Relaxed point defects in Ti3Sn2O10 (Cmm2)

Each is one defect in a periodic cell, named by the atoms that it adds and removes. Nearby atoms may have rearranged, and its site needn't be the most stable one. Unless it was free, the lattice is the bulk crystal's, which may come from another functional.

Cr in place of one Ti atom (CrO80Sn16Ti23, charge +2), loosely relaxed in r2SCAN:
120
Lattice="6.5914 -6.5968 0 -6.5914 -6.5968 0 0 0 -15.2957" pbc="T T T"
Cr 6.58 -6.596 -15.199
O 0 -11.947 -14.092
O 0 -1.246 -14.09
Ti 0 -9.724 -13.894
O -3.295 -8.603 -13.868
O 3.295 -8.601 -13.869
O 0 -7.863 -13.867
Ti -3.285 -6.595 -13.888
Ti 3.269 -6.596 -13.881
O 0 -5.331 -13.867
O -3.295 -4.593 -13.868
O 3.295 -4.595 -13.869
Ti 0 -3.47 -13.893
O -1.306 -9.934 -12.454
O 1.306 -9.932 -12.454
O -4.663 -6.597 -12.463
O 4.663 -6.597 -12.464
O -1.305 -3.261 -12.454
O 1.305 -3.262 -12.454
O -1.989 -6.597 -12.443
O 1.987 -6.597 -12.442
Ti -3.296 -3.298 -12.356
Ti 3.295 -3.299 -12.356
Ti -0.007 -6.598 -12.293
Ti -0.002 -0.001 -12.205
O -0.001 -11.956 -10.853
Sn 0 -9.892 -10.868
O -3.293 -8.654 -10.867
O 3.292 -8.654 -10.866
O -0.001 -7.836 -10.863
Sn -3.314 -6.597 -10.868
Sn 3.315 -6.597 -10.867
O -0.001 -5.358 -10.863
O -3.293 -4.54 -10.866
O 3.292 -4.54 -10.866
Sn -0.001 -3.303 -10.868
O -0.001 -1.239 -10.854
O -1.337 -9.904 -9.32
O 1.336 -9.904 -9.32
O -4.647 -6.597 -9.316
O -1.955 -6.597 -9.325
Ti 0 -6.597 -9.256
O 1.954 -6.597 -9.326
O 4.647 -6.597 -9.315
Ti -3.296 -3.299 -9.289
O -1.337 -3.291 -9.32
O 1.336 -3.291 -9.32
Ti 3.295 -3.299 -9.289
Ti 0 0 -9.184
O 0 -11.954 -7.767
Sn -0.001 -9.892 -7.759
O -3.292 -8.658 -7.792
O 3.291 -8.657 -7.792
O -0.001 -7.835 -7.786
Sn -3.294 -6.597 -7.763
Sn 3.292 -6.597 -7.764
O -0.001 -5.36 -7.786
O -3.292 -4.537 -7.792
O 3.291 -4.537 -7.792
Sn -0.001 -3.303 -7.76
O 0 -1.241 -7.767
O -1.317 -9.902 -6.186
O 1.316 -9.902 -6.186
O -4.616 -6.597 -6.19
O -1.973 -6.597 -6.191
Ti -0.001 -6.597 -6.232
O 1.972 -6.597 -6.191
O 4.616 -6.597 -6.191
Ti -3.297 -3.299 -6.24
O -1.317 -3.293 -6.186
O 1.316 -3.293 -6.186
Ti 3.295 -3.299 -6.24
Ti -0.001 -0.001 -6.174
O -0.001 -11.88 -4.774
O -3.289 -8.577 -4.799
O 3.288 -8.577 -4.799
O -0.001 -7.919 -4.798
O -0.001 -5.276 -4.798
O -3.289 -4.617 -4.8
O 3.288 -4.618 -4.799
O -0.001 -1.315 -4.774
Ti -0.001 -9.893 -4.74
Ti -3.29 -6.598 -4.746
Ti 3.287 -6.598 -4.747
Ti -0.001 -3.302 -4.74
O -1.257 -9.917 -3.218
O 1.256 -9.917 -3.218
O -4.571 -6.597 -3.237
O -2.037 -6.597 -3.229
Sn -0.002 -6.597 -3.203
O 2.034 -6.597 -3.231
O 4.568 -6.597 -3.236
Sn -3.296 -3.299 -3.194
O -1.257 -3.278 -3.218
O 1.256 -3.279 -3.218
Sn 3.295 -3.299 -3.193
Sn -0.001 -0.001 -3.157
Sn 0 -9.928 -1.594
O -3.308 -8.633 -1.553
O 3.308 -8.632 -1.554
O 0 -7.863 -1.553
Sn -3.329 -6.598 -1.616
Sn 3.322 -6.598 -1.617
O 0 -5.332 -1.552
O -3.308 -4.562 -1.554
O 3.308 -4.563 -1.554
Sn 0 -3.267 -1.595
O 0 -11.987 -1.464
O 0 -1.208 -1.464
Ti -0.005 -6.597 -0.079
O -1.313 -9.882 -0.006
O 1.314 -9.882 -0.005
O -4.679 -6.597 -0.014
O -1.999 -6.598 -0.018
O 2.001 -6.598 -0.017
O 4.685 -6.598 -0.017
Ti -3.296 -3.299 -0.003
O -1.313 -3.312 -0.006
O 1.313 -3.312 -0.005
Ti 3.295 -3.298 -0.003

Cr in place of one Ti atom (CrO80Sn16Ti23, charge -2, atomic moments summing to 3.6 μB), loosely relaxed in r2SCAN:
120
Lattice="6.5914 -6.5968 0 -6.5914 -6.5968 0 0 0 -15.2957" pbc="T T T"
Ti 0.002 -13.17 -15.286
Ti 0.002 -6.619 -15.285
O 0.001 -11.906 -13.861
Cr 0.001 -9.893 -13.871
O -3.293 -8.6 -13.859
O 3.296 -8.6 -13.859
O 0.001 -7.885 -13.863
Ti -3.294 -6.598 -13.885
Ti 3.297 -6.597 -13.885
O 0.001 -5.319 -13.86
O -3.296 -4.593 -13.858
O 3.299 -4.593 -13.858
Ti 0.002 -3.296 -13.893
O 0.001 -1.279 -13.86
Ti 0 -13.178 -12.386
Ti -3.263 -9.895 -12.372
O -1.335 -9.894 -12.414
O 1.337 -9.894 -12.414
Ti 3.265 -9.895 -12.374
O -4.614 -6.598 -12.427
O -1.976 -6.596 -12.427
Ti 0 -6.608 -12.384
O 1.977 -6.596 -12.428
O 4.616 -6.597 -12.427
O -1.319 -3.298 -12.432
O 1.321 -3.298 -12.431
Sn 0.001 -9.894 -10.882
Sn -3.296 -6.597 -10.864
Sn 3.296 -6.597 -10.864
Sn 0 -3.298 -10.874
O 0.001 -11.955 -10.841
O -3.297 -8.649 -10.834
O 3.299 -8.65 -10.834
O 0.001 -7.834 -10.84
O 0.001 -5.357 -10.842
O -3.293 -4.544 -10.835
O 3.295 -4.544 -10.835
O 0.001 -1.24 -10.84
Ti -3.295 -9.895 -9.323
O -1.335 -9.895 -9.311
O 1.336 -9.895 -9.311
O -4.634 -6.597 -9.307
O -1.956 -6.595 -9.307
Ti 0 -6.591 -9.325
O 1.957 -6.595 -9.307
O 4.636 -6.597 -9.307
Ti -3.296 -3.298 -9.323
O -1.339 -3.299 -9.312
O 1.34 -3.299 -9.312
Ti 0 -0.007 -9.327
O 0 -11.952 -7.781
Sn 0.001 -9.895 -7.754
O -3.295 -8.651 -7.78
O 3.296 -8.651 -7.78
O 0 -7.838 -7.782
Sn -3.295 -6.596 -7.754
Sn 3.297 -6.597 -7.754
O 0 -5.355 -7.781
O -3.296 -4.542 -7.779
O 3.297 -4.542 -7.779
Sn 0 -3.298 -7.763
O 0 -1.241 -7.782
Ti 0 -13.187 -6.264
Ti 3.294 -9.895 -6.265
Ti 0 -6.602 -6.263
Ti 3.296 -3.298 -6.265
O -1.321 -9.895 -6.188
O 1.323 -9.895 -6.188
O -4.617 -6.596 -6.189
O -1.973 -6.597 -6.188
O 1.974 -6.597 -6.189
O 4.619 -6.596 -6.188
O -1.319 -3.298 -6.191
O 1.321 -3.298 -6.192
O 0.001 -11.876 -4.795
O -3.296 -8.575 -4.799
O 3.296 -8.575 -4.799
O 0 -7.914 -4.795
O 0 -5.276 -4.802
O -3.295 -4.618 -4.799
O 3.296 -4.618 -4.799
O 0.001 -1.321 -4.802
Ti -0.001 -9.895 -4.732
Ti -3.297 -6.596 -4.739
Ti 3.295 -6.597 -4.739
Ti -0.001 -3.298 -4.737
O -1.258 -9.895 -3.231
O 1.26 -9.895 -3.232
O -4.555 -6.597 -3.236
O -2.035 -6.596 -3.237
Sn 0 -6.586 -3.196
O 2.036 -6.596 -3.236
O 4.557 -6.597 -3.237
Sn -3.293 -3.298 -3.2
O -1.257 -3.298 -3.234
O 1.259 -3.298 -3.235
Sn 3.294 -3.298 -3.199
Sn 0 -0.01 -3.196
O 0.001 -11.938 -1.567
Sn 0.002 -9.895 -1.583
O -3.298 -8.631 -1.571
O 3.3 -8.631 -1.572
O 0.001 -7.852 -1.567
Sn -3.294 -6.597 -1.603
Sn 3.298 -6.597 -1.603
O 0.001 -5.333 -1.565
O -3.291 -4.562 -1.572
O 3.293 -4.562 -1.571
Sn 0.002 -3.299 -1.588
O 0.001 -1.263 -1.565
Ti -3.242 -9.896 0.002
O -1.328 -9.895 -0.029
O 1.331 -9.895 -0.028
Ti 3.246 -9.896 0.001
O -4.608 -6.595 -0.013
O -1.982 -6.597 -0.012
O 1.985 -6.597 -0.013
O 4.61 -6.595 -0.012
O -1.315 -3.299 -0.003
O 1.318 -3.299 -0.002

Cr in place of one Ti atom (CrO80Sn16Ti23, charge -1, atomic moments summing to 2.7 μB), loosely relaxed in r2SCAN:
120
Lattice="6.5914 -6.5968 0 -6.5914 -6.5968 0 0 0 -15.2957" pbc="T T T"
Ti 0.001 -13.167 -15.291
Ti 0.001 -6.617 -15.282
O 0.001 -11.911 -13.861
Cr 0.001 -9.891 -13.871
O -3.293 -8.607 -13.859
O 3.295 -8.607 -13.859
O 0.001 -7.881 -13.864
Ti -3.294 -6.604 -13.886
Ti 3.296 -6.603 -13.886
O 0.001 -5.328 -13.858
O -3.298 -4.585 -13.857
O 3.299 -4.585 -13.857
Ti 0.001 -3.278 -13.892
O 0.001 -1.276 -13.861
Ti 0.001 -13.172 -12.38
Ti -3.262 -9.899 -12.371
O -1.335 -9.894 -12.412
O 1.337 -9.894 -12.412
Ti 3.264 -9.899 -12.371
O -4.613 -6.597 -12.427
O -1.979 -6.597 -12.427
Ti 0.001 -6.6 -12.381
O 1.981 -6.597 -12.427
O 4.615 -6.597 -12.426
O -1.319 -3.298 -12.431
O 1.321 -3.297 -12.431
Sn 0.001 -9.893 -10.878
Sn -3.295 -6.597 -10.861
Sn 3.297 -6.597 -10.861
Sn 0.001 -3.299 -10.871
O 0.001 -11.959 -10.843
O -3.298 -8.654 -10.833
O 3.3 -8.654 -10.833
O 0.001 -7.83 -10.837
O 0.001 -5.36 -10.845
O -3.292 -4.539 -10.835
O 3.294 -4.539 -10.835
O 0.001 -1.236 -10.838
Ti -3.295 -9.894 -9.32
O -1.336 -9.896 -9.313
O 1.338 -9.896 -9.313
O -4.635 -6.596 -9.309
O -1.956 -6.594 -9.309
Ti 0 -6.596 -9.319
O 1.957 -6.595 -9.31
O 4.636 -6.596 -9.309
Ti -3.295 -3.297 -9.32
O -1.339 -3.299 -9.311
O 1.34 -3.299 -9.311
Ti 0 -0.01 -9.323
O 0.001 -11.954 -7.778
Sn 0.001 -9.895 -7.761
O -3.295 -8.654 -7.782
O 3.296 -8.654 -7.781
O 0.001 -7.836 -7.785
Sn -3.295 -6.596 -7.76
Sn 3.296 -6.596 -7.76
O 0.001 -5.357 -7.78
O -3.296 -4.538 -7.78
O 3.297 -4.538 -7.78
Sn 0.001 -3.299 -7.762
O 0.001 -1.24 -7.783
Ti 0 -13.186 -6.263
Ti 3.295 -9.895 -6.262
Ti 0 -6.596 -6.259
Ti 3.296 -3.298 -6.262
O -1.319 -9.894 -6.188
O 1.321 -9.894 -6.187
O -4.615 -6.596 -6.189
O -1.976 -6.598 -6.189
O 1.977 -6.598 -6.189
O 4.616 -6.596 -6.189
O -1.32 -3.299 -6.19
O 1.321 -3.299 -6.19
O 0.001 -11.877 -4.799
O -3.295 -8.576 -4.803
O 3.297 -8.576 -4.802
O 0.001 -7.914 -4.798
O 0.001 -5.279 -4.806
O -3.295 -4.618 -4.802
O 3.297 -4.618 -4.802
O 0.001 -1.321 -4.805
Ti 0 -9.894 -4.729
Ti -3.295 -6.596 -4.739
Ti 3.296 -6.596 -4.739
Ti 0 -3.295 -4.737
O -1.257 -9.896 -3.231
O 1.259 -9.896 -3.232
O -4.555 -6.597 -3.239
O -2.036 -6.596 -3.239
Sn 0.001 -6.586 -3.195
O 2.038 -6.596 -3.239
O 4.556 -6.597 -3.239
Sn -3.293 -3.298 -3.198
O -1.257 -3.299 -3.237
O 1.258 -3.299 -3.238
Sn 3.294 -3.298 -3.198
Sn 0.001 -0.012 -3.197
O 0.001 -11.94 -1.567
Sn 0.001 -9.894 -1.58
O -3.3 -8.632 -1.571
O 3.302 -8.631 -1.571
O 0.001 -7.851 -1.567
Sn -3.295 -6.598 -1.602
Sn 3.297 -6.598 -1.602
O 0.001 -5.334 -1.565
O -3.291 -4.563 -1.571
O 3.292 -4.563 -1.571
Sn 0.002 -3.3 -1.589
O 0.001 -1.264 -1.565
Ti -3.243 -9.9 -0.002
O -1.331 -9.896 -0.028
O 1.333 -9.896 -0.028
Ti 3.245 -9.9 -0.002
O -4.608 -6.594 -0.01
O -1.985 -6.598 -0.009
O 1.987 -6.597 -0.009
O 4.609 -6.594 -0.009
O -1.314 -3.299 -0.001
O 1.317 -3.299 0

Cr in place of one Ti atom (CrO80Sn16Ti23, charge +1, atomic moments summing to 0.9 μB), loosely relaxed in r2SCAN:
120
Lattice="6.5914 -6.5968 0 -6.5914 -6.5968 0 0 0 -15.2957" pbc="T T T"
Ti 0 -13.115 -15.288
Ti -3.278 -3.324 -15.281
Ti 3.279 -3.324 -15.281
O -1.255 -9.888 -15.213
O 1.257 -9.888 -15.213
O 0.001 -11.931 -13.856
Cr 0.001 -9.621 -13.882
O -3.295 -8.612 -13.869
O 3.297 -8.613 -13.869
O 0.001 -7.949 -13.872
Ti -3.303 -6.635 -13.883
Ti 3.303 -6.634 -13.883
O 0.001 -5.342 -13.86
O -3.296 -4.587 -13.861
O 3.298 -4.587 -13.861
Ti 0.001 -3.186 -13.89
O 0.001 -1.299 -13.867
O -1.262 -9.877 -12.522
O 1.263 -9.877 -12.522
Ti 0.001 -13.11 -12.371
O -4.605 -6.606 -12.436
O -1.957 -6.598 -12.436
O 1.959 -6.598 -12.436
O 4.607 -6.606 -12.436
Ti -3.275 -3.322 -12.356
O -1.32 -3.307 -12.434
O 1.322 -3.307 -12.434
Ti 3.277 -3.322 -12.356
Ti 0.001 -6.465 -12.274
O 0.001 -11.94 -10.856
Sn 0.001 -9.883 -10.889
O -3.268 -8.671 -10.87
O 3.27 -8.671 -10.87
O 0.001 -7.819 -10.858
Sn -3.29 -6.612 -10.865
Sn 3.292 -6.612 -10.865
O -3.319 -4.545 -10.87
O 3.32 -4.545 -10.87
Sn 0.001 -3.254 -10.86
O 0.001 -1.22 -10.85
O 0.001 -5.324 -10.828
Ti -3.288 -9.899 -9.288
O -1.334 -9.894 -9.33
O 1.336 -9.894 -9.33
Ti 3.29 -9.898 -9.289
Ti 0.001 -6.653 -9.254
O -4.634 -6.609 -9.318
O -1.951 -6.602 -9.315
O 1.953 -6.602 -9.315
O 4.635 -6.609 -9.318
O -1.344 -3.298 -9.32
O 1.346 -3.298 -9.32
Ti 0 -0.02 -9.305
O 0.001 -11.968 -7.784
Sn 0.001 -9.918 -7.765
O -3.289 -8.663 -7.79
O 3.29 -8.662 -7.79
O 0.001 -7.855 -7.785
Sn -3.296 -6.6 -7.764
Sn 3.298 -6.6 -7.763
O 0.001 -5.37 -7.784
O -3.301 -4.541 -7.795
O 3.303 -4.541 -7.794
Sn 0.001 -3.312 -7.765
O 0.001 -1.248 -7.79
Ti 0 -0.006 -6.255
Ti -3.29 -9.898 -6.24
O -1.319 -9.91 -6.193
O 1.32 -9.91 -6.193
Ti 3.291 -9.898 -6.241
O -4.615 -6.607 -6.19
O -1.976 -6.6 -6.192
Ti 0 -6.581 -6.23
O 1.978 -6.6 -6.192
O 4.616 -6.607 -6.189
O -1.318 -3.311 -6.192
O 1.319 -3.311 -6.192
O 0.001 -11.884 -4.798
O -3.288 -8.585 -4.8
O 3.29 -8.585 -4.8
O 0.001 -7.933 -4.814
O 0.001 -5.295 -4.797
O -3.3 -4.624 -4.799
O 3.302 -4.624 -4.799
O 0.001 -1.331 -4.801
Ti 0 -9.91 -4.738
Ti -3.298 -6.602 -4.742
Ti 3.299 -6.602 -4.742
Ti 0 -3.292 -4.748
O -1.253 -9.899 -3.221
O 1.254 -9.899 -3.221
O -4.553 -6.609 -3.233
O -2.03 -6.595 -3.23
Sn 0 -6.638 -3.21
O 2.031 -6.595 -3.23
O 4.554 -6.609 -3.233
Sn -3.302 -3.31 -3.19
O -1.266 -3.306 -3.235
O 1.267 -3.306 -3.235
Sn 3.303 -3.31 -3.19
Sn 0.001 -0.004 -3.198
O 0.001 -11.924 -1.555
Sn 0.001 -9.886 -1.578
Sn -3.292 -6.614 -1.601
Sn 3.294 -6.615 -1.601
O 0.001 -5.314 -1.582
Sn 0.001 -3.255 -1.62
O 0.001 -1.243 -1.561
O -3.261 -8.652 -1.545
O 3.262 -8.652 -1.545
O 0.001 -7.851 -1.547
O -3.327 -4.568 -1.543
O 3.329 -4.568 -1.543
Ti 0.001 -6.455 -0.075
O -4.601 -6.604 -0.005
O -1.961 -6.593 -0.005
O 1.963 -6.593 -0.006
O 4.603 -6.604 -0.005
O -1.313 -3.316 -0.017
O 1.315 -3.316 -0.017

Cr in place of one Ti atom (CrO80Sn16Ti23, atomic moments summing to 1.8 μB), loosely relaxed in r2SCAN:
120
Lattice="6.5914 -6.5968 0 -6.5914 -6.5968 0 0 0 -15.2957" pbc="T T T"
Ti 0 -13.158 -15.289
Ti -3.265 -9.899 -15.293
O -1.301 -9.893 -15.278
O 1.295 -9.897 -15.27
Ti 3.273 -9.9 -15.289
O 0.001 -11.867 -13.864
Cr 0.002 -9.844 -13.874
O -3.294 -8.609 -13.862
O 3.296 -8.609 -13.862
O 0.001 -7.952 -13.873
Ti -3.297 -6.603 -13.886
Ti 3.298 -6.601 -13.885
O 0.001 -5.341 -13.86
O -3.294 -4.585 -13.86
O 3.296 -4.585 -13.86
Ti 0 -3.276 -13.893
O 0.001 -1.269 -13.862
O -1.298 -9.892 -12.467
O 1.308 -9.889 -12.457
Ti 0.002 -13.17 -12.364
Ti -3.288 -9.898 -12.366
Ti 3.284 -9.897 -12.364
O -4.613 -6.594 -12.432
O -1.97 -6.603 -12.433
O 1.973 -6.602 -12.432
O 4.615 -6.594 -12.433
O -1.32 -3.3 -12.435
O 1.323 -3.3 -12.434
Ti 0.002 -6.582 -12.34
Sn 0.004 -9.894 -10.88
O -3.285 -8.657 -10.853
Sn -3.294 -6.598 -10.864
Sn 3.297 -6.598 -10.863
O 0.001 -5.359 -10.854
O -3.302 -4.538 -10.852
O 3.307 -4.538 -10.854
Sn -0.001 -3.29 -10.869
O 0.001 -1.231 -10.851
O 0.001 -11.953 -10.847
O 3.291 -8.657 -10.85
O 0 -7.834 -10.842
Ti -3.292 -9.895 -9.307
O -1.338 -9.895 -9.323
O 1.342 -9.895 -9.32
O -4.634 -6.6 -9.313
O -1.955 -6.593 -9.312
Ti 0 -6.606 -9.294
O 1.955 -6.593 -9.313
O 4.637 -6.6 -9.313
Ti -3.296 -3.298 -9.306
O -1.337 -3.299 -9.317
O 1.341 -3.299 -9.319
Ti 0.001 -0.004 -9.309
O 0.002 -11.956 -7.785
Sn 0.001 -9.899 -7.769
O -3.294 -8.656 -7.788
O 3.295 -8.657 -7.786
O 0.001 -7.837 -7.786
Sn -3.296 -6.596 -7.759
Sn 3.298 -6.596 -7.761
O 0.001 -5.359 -7.784
O -3.296 -4.537 -7.787
O 3.298 -4.537 -7.788
Sn 0.002 -3.299 -7.763
O 0.002 -1.239 -7.786
Ti 0 -13.192 -6.253
Ti -3.293 -9.895 -6.251
Ti 3.293 -9.895 -6.251
O -1.317 -9.896 -6.193
O 1.319 -9.896 -6.192
O -4.615 -6.598 -6.189
O -1.975 -6.597 -6.19
Ti 0 -6.596 -6.245
O 1.977 -6.597 -6.191
O 4.616 -6.598 -6.19
O -1.319 -3.3 -6.191
O 1.321 -3.3 -6.191
O 0 -11.877 -4.8
O -3.293 -8.577 -4.802
O 3.295 -8.577 -4.801
O 0.001 -7.917 -4.803
O 0 -5.279 -4.802
O -3.297 -4.618 -4.801
O 3.298 -4.617 -4.802
O 0 -1.322 -4.803
Ti -0.001 -9.899 -4.732
Ti -3.296 -6.597 -4.74
Ti 3.297 -6.597 -4.74
Ti -0.001 -3.297 -4.741
O -1.258 -9.896 -3.229
O 1.257 -9.896 -3.227
O -4.556 -6.601 -3.236
O -2.034 -6.592 -3.235
Sn 0 -6.6 -3.199
O 2.035 -6.593 -3.235
O 4.556 -6.602 -3.236
Sn -3.298 -3.3 -3.196
O -1.261 -3.301 -3.232
O 1.262 -3.301 -3.233
Sn 3.298 -3.3 -3.197
Sn 0 -0.007 -3.197
O 0.001 -11.934 -1.561
Sn -0.002 -9.895 -1.583
O -3.288 -8.636 -1.559
O 3.284 -8.638 -1.556
O 0.002 -7.857 -1.563
Sn -3.295 -6.599 -1.605
Sn 3.296 -6.6 -1.605
O 0 -5.339 -1.556
O -3.308 -4.559 -1.555
O 3.305 -4.561 -1.557
Sn 0.002 -3.293 -1.599
O 0.001 -1.258 -1.557
O -4.607 -6.592 -0.007
O -1.978 -6.601 -0.007
Ti 0 -6.597 -0.006
O 1.979 -6.602 -0.006
O 4.608 -6.593 -0.007
O -1.315 -3.302 -0.003
O 1.317 -3.302 -0.001

Cr in place of one Ti atom (CrO80Sn16Ti23, charge +2), loosely relaxed in HSE06:
120
Lattice="6.5914 -6.5968 0 -6.5914 -6.5968 0 0 0 -15.2957" pbc="T T T"
Cr 6.559 -6.597 -15.193
O 0.001 -11.962 -14.141
O 0.001 -1.232 -14.14
Ti 0.002 -9.666 -13.901
O -3.299 -8.612 -13.867
O 3.301 -8.608 -13.869
O 0 -7.845 -13.871
Ti -3.292 -6.595 -13.899
Ti 3.252 -6.596 -13.88
O 0 -5.35 -13.871
O -3.299 -4.583 -13.867
O 3.301 -4.587 -13.869
Ti 0.002 -3.529 -13.902
O -1.296 -9.928 -12.456
O 1.299 -9.925 -12.455
O -4.673 -6.597 -12.461
O 4.67 -6.597 -12.462
O -1.296 -3.267 -12.456
O 1.299 -3.269 -12.455
O -1.998 -6.597 -12.446
O 1.994 -6.597 -12.443
Ti -3.295 -3.298 -12.352
Ti 3.296 -3.298 -12.352
Ti -0.02 -6.598 -12.269
Ti 6.588 -6.598 -12.14
Sn 0 -9.885 -10.872
O -3.298 -8.659 -10.866
O 3.298 -8.658 -10.866
O -0.002 -7.828 -10.865
Sn -3.316 -6.597 -10.87
Sn 3.317 -6.597 -10.867
O -0.002 -5.366 -10.865
O -3.298 -4.535 -10.866
O 3.298 -4.537 -10.865
Sn 0 -3.31 -10.871
O -0.001 -11.955 -10.834
O -0.001 -1.24 -10.834
O -1.33 -9.899 -9.321
O 1.33 -9.899 -9.321
O -4.644 -6.597 -9.313
O -1.959 -6.597 -9.326
O 1.958 -6.597 -9.326
O 4.644 -6.597 -9.311
Ti -3.296 -3.299 -9.282
O -1.331 -3.296 -9.321
O 1.331 -3.296 -9.321
Ti 3.296 -3.3 -9.282
Ti -0.001 -6.597 -9.237
Ti 0 -0.001 -9.138
O 0 -11.955 -7.759
Sn 0 -9.889 -7.758
O -3.294 -8.663 -7.793
O 3.293 -8.663 -7.793
O 0 -7.828 -7.787
Sn -3.294 -6.598 -7.762
Sn 3.292 -6.598 -7.761
O 0 -5.367 -7.787
O -3.294 -4.532 -7.793
O 3.293 -4.532 -7.793
Sn 0 -3.305 -7.759
O 0 -1.24 -7.759
O -1.311 -9.899 -6.187
O 1.311 -9.899 -6.187
O -4.61 -6.597 -6.188
O -1.976 -6.597 -6.194
Ti -0.002 -6.597 -6.225
O 1.975 -6.597 -6.193
O 4.61 -6.597 -6.188
Ti -3.296 -3.299 -6.235
O -1.311 -3.296 -6.187
O 1.311 -3.296 -6.187
Ti 3.295 -3.299 -6.235
Ti 0 -0.001 -6.147
O -0.001 -11.886 -4.773
O -3.289 -8.585 -4.802
O 3.29 -8.584 -4.801
O -0.001 -7.911 -4.801
O -0.001 -5.283 -4.801
O -3.289 -4.61 -4.802
O 3.29 -4.611 -4.802
O -0.001 -1.309 -4.773
Ti 0 -9.886 -4.742
Ti -3.288 -6.598 -4.747
Ti 3.287 -6.597 -4.749
Ti 0 -3.309 -4.742
O -1.252 -9.906 -3.224
O 1.253 -9.905 -3.225
O -4.563 -6.597 -3.249
O -2.038 -6.597 -3.23
Sn -0.003 -6.597 -3.204
O 2.033 -6.597 -3.234
O 4.562 -6.597 -3.247
Sn -3.295 -3.299 -3.186
O -1.252 -3.288 -3.224
O 1.253 -3.289 -3.225
Sn 3.296 -3.299 -3.186
Sn -0.001 -0.001 -3.141
Sn 0.001 -9.936 -1.597
O -3.309 -8.635 -1.554
O 3.312 -8.632 -1.554
O 0 -7.859 -1.552
Sn -3.335 -6.597 -1.619
Sn 3.324 -6.597 -1.624
O 0 -5.335 -1.552
O -3.309 -4.559 -1.554
O 3.312 -4.562 -1.554
Sn 0.001 -3.259 -1.597
O 0.002 -11.976 -1.488
O 0.001 -1.219 -1.489
Ti -0.012 -6.597 -0.108
Ti -3.295 -9.894 -0.001
O -1.305 -9.872 -0.003
O 1.308 -9.871 -0.003
O -4.665 -6.597 -0.016
O -2.006 -6.597 -0.016
O 2.009 -6.597 -0.015
O 4.677 -6.597 -0.024
Ti -3.295 -3.299 -0.001
O -1.306 -3.322 -0.003
O 1.308 -3.323 -0.003

Cr in place of one Ti atom (CrO80Sn16Ti23, charge +1, atomic moments summing to 0.9 μB), loosely relaxed in HSE06:
120
Lattice="6.5914 -6.5968 0 -6.5914 -6.5968 0 0 0 -15.2957" pbc="T T T"
Ti -3.301 -9.888 -15.293
Ti 3.299 -9.887 -15.293
O -4.638 -6.564 -15.29
O 4.64 -6.561 -15.292
O -1.308 -3.332 -15.292
O 1.307 -3.331 -15.293
Cr -0.015 -0.021 -15.209
O 0 -1.25 -14.181
O -0.004 -11.929 -13.935
Ti -0.002 -9.859 -13.901
O -3.303 -8.613 -13.867
O 3.3 -8.613 -13.867
O -0.001 -7.892 -13.868
Ti -3.317 -6.579 -13.898
Ti 3.286 -6.579 -13.893
O 0 -5.367 -13.87
O -3.292 -4.573 -13.856
O 3.29 -4.572 -13.856
Ti -0.001 -3.548 -13.897
O -1.301 -3.272 -12.461
O 1.3 -3.272 -12.46
Ti -3.296 -9.885 -12.358
O -1.309 -9.902 -12.434
O 1.307 -9.904 -12.435
Ti 3.294 -9.885 -12.357
O -4.644 -6.594 -12.445
O -1.983 -6.602 -12.438
O 1.984 -6.602 -12.442
O 4.643 -6.595 -12.443
Ti -0.014 -6.628 -12.301
Ti -0.008 -13.054 -12.227
Sn -0.001 -9.855 -10.861
O -3.3 -8.656 -10.852
O 3.297 -8.657 -10.852
Sn -3.303 -6.593 -10.871
Sn 3.301 -6.593 -10.872
O -0.001 -5.353 -10.864
O -3.293 -4.53 -10.855
O 3.292 -4.529 -10.855
Sn -0.001 -3.266 -10.883
O -0.001 -1.194 -10.874
O -0.002 -11.92 -10.835
O -0.001 -7.818 -10.842
O -1.334 -9.89 -9.315
O 1.333 -9.89 -9.315
O -4.639 -6.596 -9.315
O -1.96 -6.588 -9.318
Ti 0 -6.563 -9.265
O 1.959 -6.587 -9.318
O 4.637 -6.596 -9.314
Ti -3.294 -3.296 -9.295
O -1.329 -3.283 -9.321
O 1.327 -3.283 -9.321
Ti 3.293 -3.296 -9.296
Ti -0.001 -0.034 -9.191
O -0.001 -11.961 -7.774
Sn -0.001 -9.892 -7.757
O -3.297 -8.66 -7.787
O 3.295 -8.66 -7.787
O -0.001 -7.823 -7.786
Sn -3.296 -6.595 -7.757
Sn 3.295 -6.595 -7.755
O -0.001 -5.359 -7.782
O -3.294 -4.529 -7.789
O 3.292 -4.529 -7.789
Sn -0.001 -3.303 -7.755
O -0.001 -1.238 -7.77
Ti -0.001 -13.175 -6.168
O -1.311 -9.897 -6.182
O 1.31 -9.897 -6.182
O -4.612 -6.593 -6.186
O -1.977 -6.598 -6.188
Ti -0.001 -6.61 -6.236
O 1.975 -6.598 -6.188
O 4.611 -6.593 -6.185
Ti -3.293 -3.295 -6.243
O -1.314 -3.293 -6.187
O 1.313 -3.293 -6.188
Ti 3.291 -3.295 -6.243
O 0 -11.883 -4.772
O -3.292 -8.581 -4.799
O 3.29 -8.581 -4.799
O -0.001 -7.907 -4.789
O -0.001 -5.281 -4.804
O -3.291 -4.61 -4.801
O 3.289 -4.609 -4.801
O -0.001 -1.309 -4.785
Ti -0.001 -9.881 -4.738
Ti -3.288 -6.594 -4.74
Ti 3.287 -6.594 -4.74
Ti -0.001 -3.306 -4.738
O -1.256 -9.909 -3.224
O 1.254 -9.909 -3.224
O -4.56 -6.592 -3.241
O -2.039 -6.599 -3.23
Sn 0 -6.577 -3.19
O 2.039 -6.599 -3.229
O 4.559 -6.59 -3.241
Sn -3.295 -3.297 -3.189
O -1.254 -3.295 -3.23
O 1.252 -3.294 -3.229
Sn 3.293 -3.297 -3.189
Sn -0.001 -0.015 -3.148
Sn 0 -9.949 -1.601
O -3.312 -8.632 -1.554
O 3.311 -8.632 -1.553
O -0.001 -7.879 -1.562
Sn -3.324 -6.592 -1.608
Sn 3.325 -6.592 -1.607
O -3.302 -4.555 -1.558
O 3.301 -4.555 -1.558
Sn -0.001 -3.283 -1.595
O 0.001 -11.986 -1.486
O -0.001 -5.345 -1.542
O -0.004 -1.243 -1.517
Ti -0.013 -6.687 -0.058
O -1.312 -9.882 -0.01
O 1.31 -9.883 -0.009
O -1.999 -6.607 -0.009
O 1.999 -6.606 -0.009
